Relaxed structures: Pnma Ca2SiO4(100) on Pnnm CaCl2(010)

3 cells of Ca2SiO4(100) on 4 of CaCl2(010), with [01-1] along [001]; the film is strained by +3.6% and −3.3% in the plane and +0.1% along its normal. The learned potential PET-MAD placed the film on the substrate, for up to three pairs of terminations. DFT then relaxed up to 6 Å on each side of the interface, with the rest of the substrate held and the rest of the film rigid, and the same atoms of each slab alone.

The interface (72 Ca, 48 Cl, 96 O and 24 Si atoms), relaxed in r2SCAN+rVV10:
240
Lattice="8.2848 0 0 0 12.407 0 0 0 53.76" pbc="T T F"
Cl 0.005 4.192 6.682
Cl 4.147 4.192 6.682
Cl 0.005 10.395 6.682
Cl 4.147 10.395 6.682
Ca 2.074 3.147 7.967
Ca 6.217 3.147 7.967
Ca 2.074 9.351 7.967
Ca 6.217 9.351 7.967
Cl 0.004 1.544 8.923
Cl 4.147 1.544 8.923
Cl 0.004 7.747 8.923
Cl 4.147 7.747 8.923
Cl 2.073 4.706 10.171
Cl 6.215 4.706 10.171
Cl 2.073 10.91 10.171
Cl 6.215 10.91 10.171
Ca 0 0 11.161
Ca 4.143 0 11.161
Ca 0 6.204 11.161
Ca 4.143 6.204 11.161
Cl 2.071 1.423 12.234
Cl 6.214 1.423 12.234
Cl 2.071 7.627 12.234
Cl 6.214 7.627 12.234
Cl 0 4.525 13.309
Cl 4.142 4.525 13.309
Cl 0 10.728 13.309
Cl 4.142 10.728 13.309
Ca 2.071 3.102 14.389
Ca 6.214 3.102 14.389
Ca 2.071 9.305 14.389
Ca 6.214 9.305 14.389
Cl 0 1.679 15.47
Cl 4.142 1.679 15.47
Cl 0 7.882 15.47
Cl 4.142 7.882 15.47
Cl 2.071 4.78 16.544
Cl 6.214 4.78 16.544
Cl 2.071 10.984 16.544
Cl 6.214 10.984 16.544
Ca 0 0 17.625
Ca 4.142 0 17.625
Ca 0 6.204 17.625
Ca 4.142 6.204 17.625
Cl 2.071 1.423 18.706
Cl 6.214 1.423 18.706
Cl 2.071 7.627 18.706
Cl 6.214 7.627 18.706
Cl 0 4.525 19.78
Cl 4.142 4.525 19.78
Cl 0 10.728 19.78
Cl 4.142 10.728 19.78
Ca 6.181 9.324 20.798
Ca 2.083 3.051 20.914
Ca 6.295 3.118 20.892
Ca 1.984 9.255 20.87
Cl 4.273 1.357 21.121
Cl 8.09 7.796 21.887
Cl 4.098 8.023 21.958
Cl 0.022 1.715 22.114
Cl 5.943 10.783 23.191
Cl 2.14 10.868 23.229
Ca 4.009 0.313 23.408
Cl 6.162 4.036 23.502
Cl 2.846 2.689 23.656
Cl 1.098 5.316 23.999
Ca 6.967 6.511 24.378
Ca 3.986 9.35 24.593
Cl 4.248 6.71 24.871
Ca 0.372 2.804 25.112
Cl 0.015 8.915 25.078
Cl 5.788 1.063 25.197
Ca 7.255 11.238 25.925
Ca 4.357 3.21 26.004
Ca 1.763 7.021 26.082
O 0.181 0.86 26.437
O 5.151 10.331 26.395
O 7.816 6.378 26.467
O 2.252 2.469 26.577
O 2.971 8.952 26.624
O 5.637 4.835 26.693
O 8.024 3.792 27.203
Si 1.584 1.127 27.267
Si 7.111 5.142 27.279
O 2.477 12.208 27.331
Si 4.366 9.322 27.439
O 4.997 2.098 27.896
O 5.189 8.027 27.885
O 7.806 10.352 27.878
O 2.334 6.054 27.953
Ca 7.347 8.036 28.227
Ca 4.521 12.254 28.215
Ca 7.236 1.83 28.29
Ca 1.754 10.194 28.255
Ca 1.705 3.868 28.462
Ca 4.599 5.951 28.457
O 1.153 1.645 28.777
O 6.885 5.741 28.787
O 3.943 10.138 28.794
O 1.096 8.051 29.295
O 6.569 12.211 29.329
Si 4.694 2.573 29.442
O 3.792 3.917 29.431
Si 1.958 6.685 29.448
Si 7.468 10.859 29.417
O 4.013 1.258 30.147
O 6.158 2.812 30.148
O 0.638 11.103 30.137
O 1.242 5.415 30.207
O 3.376 6.942 30.217
O 6.799 9.561 30.153
Ca 4.575 9.014 30.723
Ca 1.796 0.706 30.768
Ca 7.326 4.866 30.813
Ca 5.94 0.735 31.462
Ca 3.178 4.87 31.462
Ca 0.416 9.006 31.462
O 8.16 1.27 32.076
O 2.018 2.799 32.083
O 5.399 5.405 32.076
O 7.541 6.934 32.083
O 2.637 9.541 32.076
O 4.78 11.07 32.083
Si 0.572 2.554 32.824
Si 6.095 6.69 32.824
Si 3.333 10.826 32.824
O 7.963 3.908 32.874
O 5.201 8.043 32.874
O 2.44 12.179 32.874
O 5.371 1.647 33.474
O 2.609 5.783 33.474
O 8.133 9.918 33.474
Ca 3.147 1.832 33.91
Ca 5.908 3.899 33.911
Ca 0.386 5.968 33.91
Ca 3.146 8.034 33.911
Ca 5.909 10.104 33.91
Ca 0.385 12.17 33.911
O 0.922 2.011 34.348
O 6.445 6.147 34.348
O 3.683 10.282 34.348
O 3.852 3.889 34.95
O 1.091 8.025 34.95
O 6.614 12.161 34.95
Si 5.721 1.107 34.999
Si 2.959 5.242 34.999
Si 0.197 9.378 34.999
O 4.274 0.866 35.741
O 6.418 2.394 35.743
O 1.513 5.001 35.741
O 3.656 6.53 35.743
O 7.036 9.137 35.741
O 0.895 10.665 35.743
Ca 0.354 2.929 36.359
Ca 5.877 7.064 36.359
Ca 3.116 11.2 36.359
Ca 4.498 2.93 37.056
Ca 1.737 7.066 37.056
Ca 7.26 11.202 37.056
O 0.133 0.865 37.674
O 2.276 2.393 37.671
O 5.656 5.001 37.674
O 7.8 6.529 37.671
O 2.894 9.137 37.674
O 5.038 10.665 37.671
Si 1.58 1.107 38.416
Si 7.103 5.242 38.416
Si 4.341 9.378 38.416
O 7.994 3.888 38.467
O 5.232 8.024 38.467
O 2.471 12.159 38.467
O 5.062 2.011 39.067
O 2.301 6.147 39.067
O 7.824 10.283 39.067
Ca 7.289 1.829 39.507
Ca 1.766 3.898 39.503
Ca 4.527 5.964 39.507
Ca 7.289 8.033 39.503
Ca 1.766 10.1 39.507
Ca 4.528 12.169 39.503
O 1.23 1.648 39.941
O 6.753 5.784 39.941
O 3.991 9.919 39.941
O 3.82 3.907 40.54
O 1.059 8.042 40.54
O 6.582 12.178 40.54
Si 4.714 2.554 40.591
Si 1.952 6.689 40.591
Si 7.475 10.825 40.591
O 4.018 1.268 41.338
O 6.161 2.797 41.331
O 1.256 5.404 41.338
O 3.399 6.933 41.331
O 6.779 9.54 41.338
O 0.638 11.069 41.331
Ca 1.8 0.735 41.953
Ca 7.323 4.871 41.953
Ca 4.561 9.006 41.953
Ca 5.928 0.745 42.658
Ca 3.167 4.88 42.658
Ca 0.405 9.016 42.658
O 8.15 1.286 43.218
O 1.987 2.828 43.195
O 5.388 5.422 43.218
O 7.51 6.963 43.195
O 2.627 9.558 43.218
O 4.748 11.099 43.195
Si 0.565 2.565 43.951
Si 6.088 6.701 43.951
Si 3.326 10.836 43.951
O 7.973 3.917 44.107
O 5.211 8.052 44.107
O 2.45 12.188 44.107
O 5.339 1.761 44.597
O 2.577 5.896 44.597
O 8.1 10.032 44.597
Ca 3.174 1.941 45.015
Ca 5.834 3.92 45.049
Ca 0.413 6.076 45.015
Ca 3.073 8.056 45.049
Ca 5.936 10.212 45.015
Ca 0.311 12.192 45.049
O 0.956 1.983 45.474
O 6.479 6.119 45.474
O 3.718 10.255 45.474
O 3.778 3.954 45.899
O 1.016 8.09 45.899
O 6.539 12.225 45.899
Si 5.695 1.17 46.122
Si 2.934 5.305 46.122
Si 0.172 9.441 46.122
O 4.229 0.83 46.794
O 6.515 2.411 46.822
O 1.467 4.966 46.794
O 3.753 6.546 46.822
O 6.99 9.102 46.794
O 0.991 10.682 46.822
Ca 0.259 3.167 47.112
Ca 5.782 7.303 47.112
Ca 3.021 11.438 47.112

The strained slab of Pnma Ca2SiO4(100) alone (48 Ca, 96 O and 24 Si atoms), relaxed in r2SCAN+rVV10:
168
Lattice="8.2848 0 0 0 12.407 0 0 0 34.56" pbc="T T F"
Ca 4.408 3.193 6.891
Ca 1.647 7.328 6.891
Ca 7.169 11.464 6.891
O 0.095 0.852 7.193
O 2.384 2.43 7.162
O 5.618 4.988 7.194
O 7.907 6.565 7.162
O 2.856 9.123 7.193
O 5.146 10.7 7.163
Si 1.563 1.189 7.865
Si 7.087 5.324 7.866
Si 4.325 9.46 7.866
O 7.93 3.971 8.085
O 5.168 8.107 8.086
O 2.407 12.243 8.084
O 5.111 2.002 8.509
O 2.349 6.138 8.509
O 7.872 10.274 8.509
Ca 1.7 3.941 8.935
Ca 7.223 8.076 8.934
Ca 4.461 12.212 8.934
Ca 7.327 1.96 8.969
Ca 4.566 6.095 8.969
Ca 1.804 10.231 8.968
O 1.207 1.782 9.388
O 6.73 5.918 9.389
O 3.968 10.054 9.389
O 3.839 3.935 9.868
O 1.077 8.071 9.868
O 6.601 12.207 9.868
Si 4.716 2.584 10.03
Si 1.955 6.72 10.03
Si 7.478 10.855 10.03
O 4.016 1.303 10.763
O 6.139 2.847 10.789
O 1.254 5.439 10.763
O 3.377 6.982 10.789
O 6.777 9.575 10.763
O 0.616 11.118 10.788
Ca 1.794 0.767 11.336
Ca 7.317 4.903 11.336
Ca 4.556 9.039 11.336
Ca 5.948 0.756 12.036
Ca 3.187 4.891 12.036
Ca 0.425 9.027 12.036
O 8.169 1.291 12.65
O 2.027 2.82 12.657
O 5.407 5.426 12.65
O 7.55 6.956 12.657
O 2.646 9.562 12.65
O 4.788 11.091 12.657
Si 0.58 2.576 13.398
O 7.972 3.929 13.448
Si 6.104 6.712 13.398
O 5.21 8.065 13.448
Si 3.342 10.847 13.398
O 2.449 12.2 13.448
O 5.38 1.669 14.048
O 2.618 5.804 14.048
O 8.141 9.94 14.048
Ca 3.156 1.853 14.483
Ca 5.917 3.92 14.485
Ca 0.394 5.989 14.483
Ca 3.155 8.056 14.485
Ca 5.917 10.125 14.483
Ca 0.393 12.191 14.485
O 0.93 2.032 14.922
O 6.454 6.168 14.922
O 3.692 10.304 14.922
O 3.861 3.911 15.524
O 1.099 8.046 15.524
O 6.623 12.182 15.524
Si 5.729 1.128 15.573
Si 2.968 5.264 15.573
Si 0.206 9.399 15.573
O 4.283 0.887 16.315
O 6.426 2.415 16.317
O 1.522 5.023 16.315
O 3.665 6.551 16.317
O 7.045 9.158 16.315
O 0.903 10.687 16.317
Ca 0.363 2.95 16.933
Ca 5.886 7.085 16.933
Ca 3.124 11.221 16.933
Ca 4.507 2.952 17.63
Ca 1.745 7.087 17.63
Ca 7.269 11.223 17.63
O 0.141 0.887 18.248
O 2.285 2.414 18.245
O 5.665 5.022 18.248
O 7.808 6.55 18.245
O 2.903 9.158 18.248
O 5.047 10.686 18.245
Si 1.588 1.128 18.99
O 8.003 3.909 19.041
Si 7.112 5.263 18.99
O 5.241 8.045 19.041
Si 4.35 9.399 18.99
O 2.479 12.181 19.041
O 5.071 2.033 19.641
O 2.31 6.168 19.641
O 7.833 10.304 19.641
Ca 7.298 1.85 20.081
Ca 1.775 3.919 20.077
Ca 4.536 5.986 20.081
Ca 7.298 8.055 20.077
Ca 1.774 10.121 20.081
Ca 4.536 12.19 20.077
O 1.238 1.669 20.515
O 6.761 5.805 20.515
O 4 9.941 20.515
O 3.829 3.928 21.114
O 1.067 8.064 21.114
O 6.591 12.199 21.114
Si 4.722 2.575 21.165
Si 1.961 6.711 21.165
Si 7.484 10.847 21.165
O 4.027 1.29 21.912
O 6.17 2.819 21.905
O 1.265 5.425 21.912
O 3.408 6.954 21.905
O 6.788 9.561 21.912
O 0.646 11.09 21.905
Ca 1.808 0.756 22.527
Ca 7.332 4.892 22.527
Ca 4.57 9.028 22.527
Ca 5.937 0.766 23.232
Ca 3.175 4.902 23.232
Ca 0.414 9.037 23.232
O 8.158 1.308 23.792
O 1.995 2.849 23.769
O 5.397 5.443 23.792
O 7.519 6.985 23.769
O 2.635 9.579 23.792
O 4.757 11.12 23.769
Si 0.573 2.586 24.525
Si 6.096 6.722 24.525
Si 3.335 10.857 24.525
O 7.981 3.938 24.681
O 5.22 8.073 24.681
O 2.458 12.209 24.681
O 5.348 1.782 25.171
O 2.586 5.918 25.171
O 8.109 10.053 25.171
Ca 3.183 1.962 25.589
Ca 5.843 3.942 25.623
Ca 0.421 6.098 25.589
Ca 3.081 8.077 25.623
Ca 5.945 10.233 25.589
Ca 0.32 12.213 25.623
O 0.965 2.005 26.048
O 6.488 6.14 26.048
O 3.726 10.276 26.048
O 3.786 3.975 26.473
O 1.025 8.111 26.473
O 6.548 12.247 26.473
Si 5.704 1.191 26.696
Si 2.942 5.327 26.696
Si 0.181 9.462 26.696
O 4.237 0.852 27.368
O 6.523 2.432 27.396
O 1.476 4.987 27.368
O 3.762 6.568 27.396
O 6.999 9.123 27.368
O 1 10.703 27.396
Ca 0.268 3.188 27.686
Ca 5.791 7.324 27.686
Ca 3.029 11.46 27.686
